Relaxed structures from a DFT study of these cases:
- tetrakis(dimethylamido)titanium adsorbed on a full inhibitor layer of bis(dimethylamino)dimethylsilane (bound by SiMe2(NMe2)2 + H* → SiC4H12N* + C2H7N; 2.1 per nm²) on amorphous SiO2 with 4.1 OH per nm²
- the reaction O-H* + Ti(NMe2)4 → O-Ti(NMe2)3* + HNMe2 (Ti(NMe2)4 = tetrakis(dimethylamido)titanium) at a full inhibitor layer of bis(dimethylamino)dimethylsilane (bound by SiMe2(NMe2)2 + H* → SiC4H12N* + C2H7N; 2.1 per nm²) on amorphous SiO2 with 4.1 OH per nm²
- the reaction O-[C4H12NSi]* + Ti(NMe2)4 → O-Ti(NMe2)3* + [C4H12NSi]NMe2 (Ti(NMe2)4 = tetrakis(dimethylamido)titanium) at a full inhibitor layer of bis(dimethylamino)dimethylsilane (bound by SiMe2(NMe2)2 + H* → SiC4H12N* + C2H7N; 2.1 per nm²) on amorphous SiO2 with 4.1 OH per nm²
- tetrakis(dimethylamido)titanium adsorbed on a full inhibitor layer of bis(dimethylamino)dimethylsilane (bound by SiMe2(NMe2)2 + H* → SiC4H12N* + C2H7N; 2.1 per nm²), less one molecule per cell, on amorphous SiO2 with 4.1 OH per nm²
- the reaction O-H* + Ti(NMe2)4 → O-Ti(NMe2)3* + HNMe2 (Ti(NMe2)4 = tetrakis(dimethylamido)titanium) at a full inhibitor layer of bis(dimethylamino)dimethylsilane (bound by SiMe2(NMe2)2 + H* → SiC4H12N* + C2H7N; 2.1 per nm²), less one molecule per cell, on amorphous SiO2 with 4.1 OH per nm²
- the reaction O-[C4H12NSi]* + Ti(NMe2)4 → O-Ti(NMe2)3* + [C4H12NSi]NMe2 (Ti(NMe2)4 = tetrakis(dimethylamido)titanium) at a full inhibitor layer of bis(dimethylamino)dimethylsilane (bound by SiMe2(NMe2)2 + H* → SiC4H12N* + C2H7N; 2.1 per nm²), less one molecule per cell, on amorphous SiO2 with 4.1 OH per nm²

They can include metastable forms and reference structures, such as a clean host or a free molecule. Learned potentials proposed many of the starting structures, and made any amorphous part.

A slab (C16H58N6O60Si31Ti), relaxed in r2SCAN+rVV10 with the first 34 atoms held:
172
Lattice="12.0481 0 0 -0.1842 12.0409 0 0 0 30" pbc="T T F"
H 6.495 8.504 6
H 1.397 2.37 6.221
H 5.891 4.253 6.189
H 11.44 11.547 6.236
O 0.269 11.591 6.618
O 0.771 2.226 6.933
O 8.161 3.645 7.092
H 10.633 4.226 7.212
Si 6.606 3.958 7.436
Si 6.571 8.685 7.449
Si 0.771 0.764 7.654
O 7.192 10.182 7.744
H 2.94 4.14 7.884
Si 9.444 3.98 8.027
O 5.941 2.668 8.148
O 7.549 7.546 8.092
O 5.076 8.57 8.086
O 2.237 0.405 8.21
O 6.488 5.182 8.481
O 9.145 0.083 8.704
O 11.695 0.874 8.784
O 9.067 5.368 8.81
O 3.884 10.753 8.875
O 9.703 2.679 8.951
Si 7.654 6.183 8.968
Si 7.948 10.878 9.001
Si 3.326 0.06 9.346
Si 10.2 1.178 9.301
Si 4.285 9.267 9.312
O 8.806 9.659 9.647
O 2.968 8.441 9.835
O 6.863 11.426 10.101
O 5.329 9.28 10.562
O 2.308 11.819 10.685
Si 3.024 4.296 9.329
O 3.023 5.891 9.465
O 4.472 1.163 9.661
Si 5.365 2.512 9.662
O 4.392 3.746 9.992
O 1.816 3.585 10.144
O 7.318 6.455 10.524
Si 2.851 7.022 10.573
O 6.558 2.621 10.768
O 10.34 1.08 10.899
Si 9.187 9.487 11.224
O 1.4 6.787 11.265
O 11.739 3.265 11.521
O 10.653 10.043 11.535
O 4.128 7.035 11.587
Si 1.309 3.308 11.659
O 9.011 7.973 11.732
Si 7.087 11.491 11.708
O 9.058 3.166 11.828
Si 10.483 2.334 11.912
Si 4.968 8.401 11.92
O 7.964 0.857 12.035
Si 7.597 2.421 11.992
Si 7.668 7.091 11.963
Si 2.004 0.28 12.142
O 8.14 10.347 12.11
O 1.96 1.917 12.216
O 0.319 11.809 12.37
O 6.406 7.967 12.516
O 1.703 4.576 12.625
Si 1.166 6.12 12.731
O 5.841 11.354 12.726
O 3.991 9.259 12.873
Si 11.396 10.625 12.85
O 7.983 5.976 13.066
O 11.708 6.113 13.339
O 2.745 11.608 13.267
O 10.762 1.835 13.4
O 0.197 9.359 13.395
O 7.049 2.788 13.465
H 9.301 3.864 13.585
O 1.934 7.187 13.703
O 10.351 11.288 13.918
Si 3.365 10.276 13.97
Si 1.135 8.464 14.37
H 7.96 10.355 14.398
Si 5.938 11.329 14.384
Si 10.302 0.766 14.534
O 9.284 4.214 14.486
Si 8.576 5.673 14.542
O 8.735 1.086 14.804
O 6.203 0.792 14.936
Si 7.345 1.934 14.851
Si 11.32 6.433 14.913
O 2.276 9.484 14.887
O 7.13 10.358 14.887
O 9.733 6.749 14.959
O 4.554 10.726 14.95
H 1.408 2.728 15.118
H 5.391 7.919 15.211
H 2.503 4.094 15.35
H 4.525 6.383 15.25
O 0.118 7.749 15.415
O 7.423 5.637 15.652
O 11.201 0.912 15.842
O 11.701 5.193 15.842
C 1.862 3.378 15.87
C 5.027 7.128 15.872
H 7.279 3.822 16.045
O 7.183 2.861 16.148
H 11.249 1.785 16.345
H 2.507 2.761 16.499
H 4.288 7.577 16.541
H 10.164 8.94 16.531
H 11.089 10.452 16.497
H 9.332 10.489 16.711
Si 0.545 4.249 16.838
Si 6.48 6.438 16.795
H 7.637 8.596 16.862
C 10.24 9.942 16.971
H 9.727 4.15 17.106
H 4.106 4.911 17.131
H 7.428 11.921 17.059
N 11.481 3.046 17.472
H 5.028 3.456 17.55
C 7.564 7.741 17.539
H 8.581 7.382 17.709
H 1.822 6.139 17.787
C 10.166 3.539 17.893
C 4.795 4.484 17.859
H 9.019 0.428 17.973
N 5.989 5.298 17.968
C 7.954 0.171 18.06
H 9.496 2.695 18.075
H 0.977 1.788 18.178
C 1.204 5.335 18.196
H 5.786 10.383 18.206
H 7.415 1.087 18.347
H 11.716 8.226 18.346
H 0.477 9.797 18.405
N 10.407 9.879 18.406
C 0.015 2.182 18.509
H 7.175 8.107 18.492
H 11.402 1.331 18.702
H 7.234 3.764 18.733
H 0.382 5.803 18.745
H 10.221 4.129 18.819
H 4.278 4.439 18.825
C 11.651 9.239 18.772
H 1.814 4.78 18.912
C 6.914 4.789 18.965
H 7.803 5.42 19.026
N 7.578 11.142 19.016
C 6.199 10.754 19.157
H 0.16 2.719 19.457
H 5.573 11.603 19.471
Ti 9.223 10.563 19.745
H 9.622 7.539 19.841
H 11.739 9.142 19.858
H 6.105 9.964 19.903
H 6.446 4.777 19.957
H 8.468 1.285 20.622
N 10.12 0.004 20.767
C 9.188 7.731 20.823
H 10.021 2.117 20.85
H 8.285 7.109 20.922
N 8.886 9.134 20.979
H 0.03 0.746 21.103
C 9.435 1.223 21.124
H 11.735 11.026 21.141
C 11.23 11.959 21.402
H 9.901 7.383 21.588
H 9.256 1.286 22.21
C 8.362 9.428 22.296
H 8.164 10.497 22.401
H 7.421 8.889 22.485
H 11.147 11.996 22.5
H 9.066 9.136 23.09

A slab (C8H34N2O60Si31), relaxed in r2SCAN+rVV10 with the first 34 atoms held:
135
Lattice="12.0481 0 0 -0.1842 12.0409 0 0 0 27.5" pbc="T T F"
H 6.495 8.504 6
H 1.397 2.37 6.221
H 5.891 4.253 6.189
H 11.44 11.547 6.235
O 0.269 11.591 6.618
O 0.771 2.226 6.933
O 8.161 3.645 7.092
H 10.633 4.226 7.212
Si 6.606 3.958 7.436
Si 6.571 8.685 7.449
Si 0.771 0.764 7.654
O 7.192 10.182 7.743
H 2.94 4.14 7.884
Si 9.444 3.98 8.027
O 5.941 2.668 8.148
O 7.549 7.546 8.092
O 5.076 8.57 8.086
O 2.237 0.405 8.21
O 6.488 5.182 8.481
O 9.145 0.083 8.704
O 11.695 0.874 8.784
O 9.067 5.368 8.81
O 3.884 10.753 8.875
O 9.703 2.679 8.951
Si 7.654 6.183 8.968
Si 7.948 10.878 9
Si 3.326 0.06 9.347
Si 10.2 1.178 9.301
Si 4.285 9.267 9.312
O 8.806 9.659 9.647
O 2.968 8.441 9.835
O 6.863 11.426 10.101
O 5.329 9.28 10.562
O 2.308 11.819 10.685
Si 3.022 4.295 9.33
O 3.015 5.889 9.471
O 4.472 1.164 9.661
Si 5.367 2.512 9.663
O 4.392 3.747 9.991
O 1.815 3.582 10.145
O 7.314 6.457 10.522
Si 2.85 7.024 10.578
O 6.557 2.618 10.774
O 10.341 1.077 10.899
Si 9.188 9.484 11.223
O 1.403 6.798 11.28
O 11.739 3.261 11.529
O 10.657 10.035 11.524
O 4.129 7.036 11.588
Si 1.309 3.308 11.661
O 9.01 7.969 11.732
Si 7.089 11.488 11.708
O 9.061 3.16 11.833
Si 10.485 2.326 11.917
Si 4.968 8.403 11.92
O 7.97 0.853 12.036
Si 7.599 2.415 11.997
Si 7.665 7.092 11.961
Si 2.003 0.281 12.141
O 8.142 10.344 12.109
O 1.962 1.918 12.219
O 0.317 11.811 12.363
O 6.406 7.97 12.516
O 1.701 4.578 12.625
Si 1.168 6.122 12.742
O 5.845 11.356 12.73
Si 11.403 10.617 12.837
O 3.989 9.262 12.87
O 7.972 5.972 13.062
O 11.708 6.119 13.348
O 2.745 11.611 13.267
O 10.764 1.819 13.403
O 0.222 9.357 13.366
O 7.06 2.776 13.475
H 9.306 3.866 13.574
O 1.934 7.178 13.728
O 10.35 11.264 13.908
Si 3.367 10.279 13.969
Si 1.137 8.471 14.37
H 7.976 10.368 14.417
Si 5.947 11.322 14.388
Si 10.312 0.74 14.531
O 9.3 4.221 14.473
Si 8.582 5.675 14.531
O 8.752 1.076 14.822
Si 7.36 1.923 14.863
Si 11.311 6.458 14.917
O 9.724 6.765 14.945
O 2.279 9.488 14.889
O 7.133 10.34 14.881
O 4.558 10.724 14.948
O 6.219 0.78 14.952
H 1.471 2.811 15.079
H 5.458 7.967 15.145
H 4.583 6.436 15.198
H 2.517 4.211 15.33
O 0.095 7.786 15.411
O 7.441 5.631 15.657
O 11.231 0.856 15.83
C 1.901 3.467 15.841
C 5.08 7.189 15.815
O 11.686 5.227 15.864
H 7.29 3.82 16.039
O 7.194 2.861 16.152
H 11.319 1.737 16.308
H 2.569 2.864 16.461
H 4.335 7.654 16.465
H 7.87 8.538 16.662
Si 0.558 4.276 16.827
Si 6.518 6.503 16.761
H 9.74 4.036 17.03
H 4.113 5.053 17.145
N 11.537 3.019 17.427
C 7.628 7.818 17.448
H 5.024 3.588 17.556
C 10.177 3.41 17.806
H 1.822 6.146 17.828
H 8.571 7.416 17.825
H 9.55 2.519 17.905
C 4.801 4.617 17.869
N 6.002 5.422 17.979
H 1.104 1.882 18.176
C 1.196 5.336 18.213
H 7.139 8.365 18.257
C 0.091 2.171 18.462
H 11.554 1.254 18.572
H 7.242 3.872 18.723
H 10.153 3.951 18.763
H 4.285 4.573 18.836
H 0.367 5.795 18.758
H 1.795 4.766 18.926
C 6.927 4.897 18.966
H 7.818 5.522 19.03
H 0.13 2.674 19.437
H 6.461 4.877 19.959

A slab (C16H58N6O60Si31Ti), relaxed in r2SCAN+rVV10 with the first 34 atoms held:
172
Lattice="12.0481 0 0 -0.1842 12.0409 0 0 0 30" pbc="T T F"
H 6.495 8.504 6
H 1.397 2.37 6.221
H 5.891 4.253 6.189
H 11.44 11.547 6.235
O 0.269 11.591 6.618
O 0.771 2.226 6.933
O 8.161 3.645 7.092
H 10.633 4.226 7.212
Si 6.606 3.958 7.436
Si 6.571 8.685 7.449
Si 0.771 0.764 7.654
O 7.192 10.182 7.744
H 2.94 4.14 7.884
Si 9.444 3.98 8.027
O 5.941 2.668 8.148
O 7.549 7.546 8.092
O 5.076 8.57 8.086
O 2.237 0.405 8.21
O 6.488 5.182 8.481
O 9.145 0.083 8.704
O 11.695 0.874 8.784
O 9.067 5.368 8.81
O 3.884 10.753 8.875
O 9.703 2.679 8.951
Si 7.654 6.183 8.968
Si 7.948 10.878 9.001
Si 3.326 0.06 9.346
Si 10.2 1.178 9.301
Si 4.285 9.267 9.312
O 8.806 9.659 9.647
O 2.968 8.441 9.835
O 6.863 11.426 10.101
O 5.329 9.28 10.562
O 2.308 11.819 10.685
Si 3.019 4.299 9.335
O 3.013 5.895 9.476
O 4.475 1.164 9.664
Si 5.371 2.514 9.667
O 4.389 3.745 9.992
O 1.809 3.609 10.168
O 7.325 6.458 10.526
Si 2.843 7.026 10.585
O 6.569 2.635 10.773
O 10.345 1.073 10.9
Si 9.187 9.489 11.22
O 1.405 6.79 11.305
O 10.661 10.047 11.477
O 11.754 3.231 11.576
O 4.128 7.038 11.592
Si 1.32 3.316 11.688
O 9.015 7.978 11.744
Si 7.088 11.497 11.701
O 9.091 3.148 11.86
Si 4.971 8.402 11.917
O 7.971 0.858 12.018
Si 10.503 2.288 11.961
Si 7.618 2.424 11.995
Si 7.673 7.091 11.968
Si 2.009 0.305 12.132
O 8.141 10.35 12.108
O 2.011 1.937 12.224
O 0.308 11.87 12.329
O 6.406 7.966 12.517
O 1.698 4.582 12.665
O 5.828 11.373 12.704
Si 1.166 6.124 12.774
Si 11.421 10.643 12.774
O 3.992 9.265 12.868
O 7.975 5.976 13.075
O 0.325 9.41 13.23
O 2.739 11.626 13.263
O 10.779 1.768 13.444
O 11.713 6.135 13.403
O 7.076 2.777 13.473
H 9.359 3.882 13.615
O 1.934 7.197 13.747
H 4.879 5.53 13.886
O 10.37 11.217 13.877
Si 3.376 10.299 13.951
Si 1.147 8.525 14.305
H 7.959 10.388 14.294
Si 5.94 11.344 14.361
O 9.346 4.257 14.507
Si 10.313 0.682 14.576
Si 8.584 5.689 14.553
H 5.105 3.986 14.702
O 8.729 1.014 14.763
Si 7.372 1.895 14.846
O 7.148 10.377 14.816
O 6.187 0.797 14.936
C 4.79 5.019 14.85
Si 11.3 6.564 14.947
O 2.281 9.524 14.879
O 4.56 10.738 14.937
O 9.703 6.808 14.961
H 3.732 5.015 15.116
H 5.906 8.149 15.149
O 0.022 7.971 15.331
O 7.453 5.641 15.682
O 11.132 0.766 15.916
O 11.778 5.477 16.019
O 7.195 2.815 16.144
H 7.55 3.713 16.119
Si 5.846 5.885 16.108
H 2.603 6.473 16.112
C 5.614 7.722 16.11
H 8.816 9.35 16.234
H 0.397 10.861 16.177
H 1.541 0.913 16.264
H 4.572 7.989 16.3
H 2.021 3.403 16.488
H 10.281 2.903 16.611
H 2.62 11.735 16.601
H 10.514 9.55 16.663
H 6.228 8.218 16.867
C 1.874 0.148 16.961
H 4.4 3.624 17.119
C 2.228 6.461 17.137
C 9.494 9.607 17.055
N 0.626 11.181 17.115
H 0.511 2.876 17.235
C 1.341 3.577 17.328
Si 0.752 5.337 17.314
H 7.127 10.782 17.31
H 1.976 7.484 17.412
H 2.019 9.62 17.449
N 9.205 10.918 17.596
C 9.984 3 17.652
H 8.966 3.408 17.691
N 5.643 5.221 17.669
Ti 10.829 0.078 17.769
H 3.06 6.136 17.769
H 10.065 6.201 17.792
H 9.393 8.821 17.82
H 2.073 0.608 17.929
C 1.115 10.04 17.898
C 4.96 3.984 17.981
H 0.348 9.267 17.959
H 10.638 3.736 18.137
C 7.854 11.036 18.091
H 1.892 3.345 18.243
H 5.664 3.194 18.272
H 7.848 0.014 18.426
N 10.046 1.736 18.356
H 6.966 6.629 18.502
N 11.906 5.785 18.709
H 4.254 4.133 18.81
C 6.446 5.708 18.774
C 10.536 6.236 18.775
H 1.343 10.379 18.907
H 7.681 10.351 18.938
H 7.207 4.972 19.073
H 10.477 7.269 19.149
H 9.939 5.607 19.451
N 11.221 11.626 19.571
H 0.535 1.319 19.671
C 9.527 1.931 19.697
H 8.489 2.295 19.653
H 5.824 5.919 19.653
H 10.115 9.875 19.846
H 1.565 5.481 19.896
C 0.528 5.813 19.991
H 10.105 2.693 20.245
C 0.31 0.422 20.258
H 9.546 1.004 20.266
H 0.543 6.826 20.418
C 10.853 10.486 20.368
H 1.079 11.948 20.47
H 11.718 9.843 20.609
H 0.034 5.153 20.719
H 11.966 0.762 21.231
H 10.418 10.792 21.334

A slab (C14H51N5O60Si31Ti), relaxed in r2SCAN+rVV10 with the first 34 atoms held:
162
Lattice="12.0481 0 0 -0.1842 12.0409 0 0 0 30" pbc="T T F"
H 6.495 8.504 6
H 1.397 2.37 6.221
H 5.891 4.253 6.189
H 11.44 11.547 6.235
O 0.269 11.591 6.618
O 0.771 2.226 6.933
O 8.161 3.645 7.092
H 10.633 4.226 7.212
Si 6.606 3.958 7.436
Si 6.571 8.685 7.449
Si 0.771 0.764 7.654
O 7.192 10.182 7.744
H 2.94 4.14 7.884
Si 9.444 3.98 8.027
O 5.941 2.668 8.148
O 7.549 7.546 8.092
O 5.076 8.57 8.086
O 2.237 0.405 8.21
O 6.488 5.182 8.481
O 9.145 0.083 8.704
O 11.695 0.874 8.784
O 9.067 5.368 8.81
O 3.884 10.753 8.875
O 9.703 2.679 8.951
Si 7.654 6.183 8.968
Si 7.948 10.878 9.001
Si 3.326 0.06 9.346
Si 10.2 1.178 9.301
Si 4.285 9.267 9.312
O 8.806 9.659 9.647
O 2.968 8.441 9.835
O 6.863 11.426 10.101
O 5.329 9.28 10.562
O 2.308 11.819 10.685
Si 3.022 4.3 9.336
O 3.018 5.895 9.48
O 4.476 1.164 9.663
Si 5.372 2.514 9.668
O 4.393 3.747 9.991
O 1.815 3.607 10.167
O 7.313 6.461 10.521
Si 2.846 7.028 10.589
O 6.564 2.632 10.784
O 10.345 1.071 10.898
Si 9.19 9.478 11.216
O 1.407 6.794 11.306
O 10.676 10.011 11.459
O 11.751 3.24 11.558
O 4.127 7.046 11.599
Si 1.317 3.316 11.684
O 9.008 7.968 11.741
Si 7.094 11.494 11.705
O 9.088 3.151 11.85
Si 10.502 2.298 11.942
Si 4.968 8.412 11.925
O 7.978 0.856 12.02
Si 7.619 2.421 11.999
Si 7.662 7.088 11.964
Si 2.005 0.298 12.134
O 8.15 10.347 12.104
O 1.995 1.932 12.223
O 0.306 11.851 12.316
O 6.405 7.971 12.519
O 1.688 4.581 12.664
O 5.843 11.377 12.72
Si 1.158 6.126 12.772
Si 11.432 10.613 12.755
O 3.997 9.274 12.88
O 7.95 5.957 13.059
O 0.327 9.39 13.239
O 2.729 11.619 13.267
O 10.783 1.773 13.425
O 11.695 6.143 13.373
O 7.101 2.771 13.49
H 9.369 3.885 13.61
H 4.983 5.497 13.743
O 1.927 7.183 13.758
O 10.35 11.199 13.823
Si 3.367 10.299 13.969
Si 1.144 8.514 14.329
H 7.934 10.341 14.306
Si 5.94 11.348 14.379
Si 10.324 0.653 14.514
O 9.343 4.26 14.5
Si 8.564 5.684 14.537
H 5.035 3.957 14.596
C 4.791 5.015 14.706
O 8.755 0.985 14.771
O 7.136 10.37 14.847
Si 7.408 1.888 14.858
H 3.719 5.097 14.897
Si 11.268 6.554 14.919
O 9.672 6.819 14.926
O 2.283 9.508 14.895
O 4.55 10.762 14.947
O 6.214 0.802 14.957
H 5.888 8.14 15.173
O 0.015 7.933 15.335
O 7.428 5.619 15.663
O 11.181 0.707 15.844
O 11.694 5.424 15.965
Si 5.799 5.834 16.031
H 7.581 3.724 16.126
C 5.551 7.668 16.098
O 7.319 2.795 16.176
H 1.814 3.251 16.196
H 2.549 6.305 16.193
H 4.498 7.919 16.247
H 8.804 9.457 16.292
H 10.568 9.638 16.352
H 4.261 3.565 16.892
H 6.12 8.132 16.908
H 0.317 2.73 16.977
C 9.661 9.588 16.962
C 1.188 3.381 17.085
H 2.386 11.2 17.051
H 1.722 0.71 17.152
Si 0.643 5.143 17.249
C 2.113 6.286 17.194
H 1.825 7.308 17.449
N 5.539 5.095 17.549
H 9.157 1.759 17.623
H 9.743 8.68 17.579
Ti 10.941 12.002 17.59
H 9.911 5.785 17.738
C 1.748 11.824 17.691
C 4.817 3.861 17.78
N 9.521 10.775 17.786
H 2.908 5.977 17.877
H 7.418 10.763 17.875
H 1.763 3.047 17.951
H 5.495 3.038 18.038
H 1.363 9.214 17.974
N 0.516 11.136 18.033
H 10.038 3.193 18.166
C 9.713 2.186 18.463
H 6.867 6.43 18.485
C 8.292 10.796 18.54
H 2.514 0.042 18.589
H 4.099 3.983 18.603
C 0.746 9.844 18.631
N 11.758 5.425 18.668
C 6.323 5.507 18.696
C 10.392 5.893 18.711
N 10.839 1.349 18.828
H 11.849 9.331 18.814
H 7.061 4.74 18.975
H 10.331 6.953 19.005
H 8.235 11.7 19.147
H 8.227 9.927 19.213
H 9.003 2.289 19.297
H 9.804 5.319 19.441
H 5.683 5.686 19.571
H 1.279 9.933 19.589
H 11.956 2.878 19.74
C 11.599 1.859 19.941
H 1.4 5.151 19.888
C 0.398 5.584 19.933
H 0.41 1.216 20.135
H 0.502 6.642 20.219
H 11.906 5.074 20.74
H 10.986 1.898 20.853

A slab (C8H34N2O60Si31), relaxed in r2SCAN+rVV10 with the first 34 atoms held:
135
Lattice="12.0481 0 0 -0.1842 12.0409 0 0 0 27.5" pbc="T T F"
H 6.495 8.504 6
H 1.397 2.37 6.221
H 5.891 4.253 6.189
H 11.44 11.547 6.235
O 0.269 11.591 6.618
O 0.771 2.226 6.933
O 8.161 3.645 7.092
H 10.633 4.226 7.212
Si 6.606 3.958 7.436
Si 6.571 8.685 7.449
Si 0.771 0.764 7.654
O 7.192 10.182 7.743
H 2.94 4.14 7.884
Si 9.444 3.98 8.027
O 5.941 2.668 8.148
O 7.549 7.546 8.092
O 5.076 8.57 8.086
O 2.237 0.405 8.21
O 6.488 5.182 8.481
O 9.145 0.083 8.704
O 11.695 0.874 8.784
O 9.067 5.368 8.81
O 3.884 10.753 8.875
O 9.703 2.679 8.951
Si 7.654 6.183 8.968
Si 7.948 10.878 9
Si 3.326 0.06 9.347
Si 10.2 1.178 9.301
Si 4.285 9.267 9.312
O 8.806 9.659 9.647
O 2.968 8.441 9.835
O 6.863 11.426 10.101
O 5.329 9.28 10.562
O 2.308 11.819 10.685
Si 3.012 4.289 9.33
O 3 5.885 9.469
O 4.474 1.164 9.662
Si 5.367 2.515 9.668
O 4.383 3.745 9.991
O 1.802 3.571 10.141
O 7.302 6.466 10.515
Si 2.849 7.022 10.574
O 6.542 2.636 10.799
O 10.335 1.081 10.901
Si 9.194 9.486 11.22
O 1.407 6.799 11.286
O 10.671 10.022 11.514
O 11.737 3.249 11.562
O 4.137 7.03 11.575
Si 1.309 3.297 11.663
O 9.009 7.971 11.725
Si 7.086 11.481 11.709
Si 10.475 2.316 11.938
O 9.053 3.153 11.862
Si 4.969 8.4 11.916
O 7.945 0.854 12.036
Si 7.586 2.418 12.024
Si 7.666 7.093 11.952
Si 2.006 0.274 12.143
O 8.159 10.354 12.107
O 1.967 1.91 12.22
O 0.323 11.798 12.365
O 6.402 7.961 12.52
O 1.723 4.569 12.615
Si 1.183 6.109 12.742
O 5.841 11.317 12.724
Si 11.421 10.589 12.829
O 3.977 9.241 12.869
O 7.985 5.956 13.027
O 0.245 9.326 13.343
O 2.746 11.6 13.268
O 10.754 1.786 13.42
O 11.729 6.095 13.354
O 7.071 2.767 13.518
H 9.229 3.872 13.649
H 5.004 5.755 13.736
O 1.955 7.158 13.732
O 10.379 11.219 13.917
Si 3.362 10.265 13.967
H 4.904 4.149 14.45
Si 1.148 8.449 14.366
Si 5.936 11.302 14.384
Si 10.297 0.687 14.53
O 9.269 4.274 14.527
Si 8.565 5.735 14.527
H 7.978 10.368 14.492
C 4.765 5.214 14.655
O 8.723 0.97 14.772
O 6.174 0.774 14.915
Si 7.37 1.869 14.889
H 0.935 2.679 14.871
H 3.709 5.402 14.857
Si 11.31 6.449 14.913
O 9.736 6.801 14.913
O 2.279 9.474 14.892
O 7.11 10.326 14.904
O 4.55 10.701 14.948
H 2.316 3.737 15.16
O 0.111 7.766 15.409
O 7.405 5.927 15.606
C 1.549 3.136 15.65
H 5.382 8.237 15.838
O 11.165 0.824 15.864
O 11.652 5.224 15.881
Si 5.828 5.83 16.04
H 2.046 2.322 16.181
O 7.398 2.713 16.229
H 11.157 1.694 16.363
H 6.775 3.448 16.523
C 5.305 7.5 16.641
H 4.018 3.744 16.84
Si 0.455 4.141 16.757
H 4.27 7.5 16.994
H 9.604 4.114 17.059
N 5.879 4.611 17.297
N 11.353 3.028 17.477
H 5.943 7.852 17.455
H 2.088 5.784 17.609
C 4.675 3.894 17.696
C 10.046 3.549 17.876
H 9.372 2.717 18.094
H 4.942 2.909 18.095
C 1.353 5.114 18.063
H 7.622 5.441 18.135
H 0.857 1.813 18.241
C 6.735 4.892 18.45
C 11.923 2.188 18.536
H 4.121 4.436 18.471
H 0.643 5.735 18.615
H 11.279 1.322 18.706
H 10.111 4.186 18.771
H 1.875 4.48 18.781
H 7.062 3.952 18.907
H 6.207 5.479 19.213
H -0.022 2.733 19.484
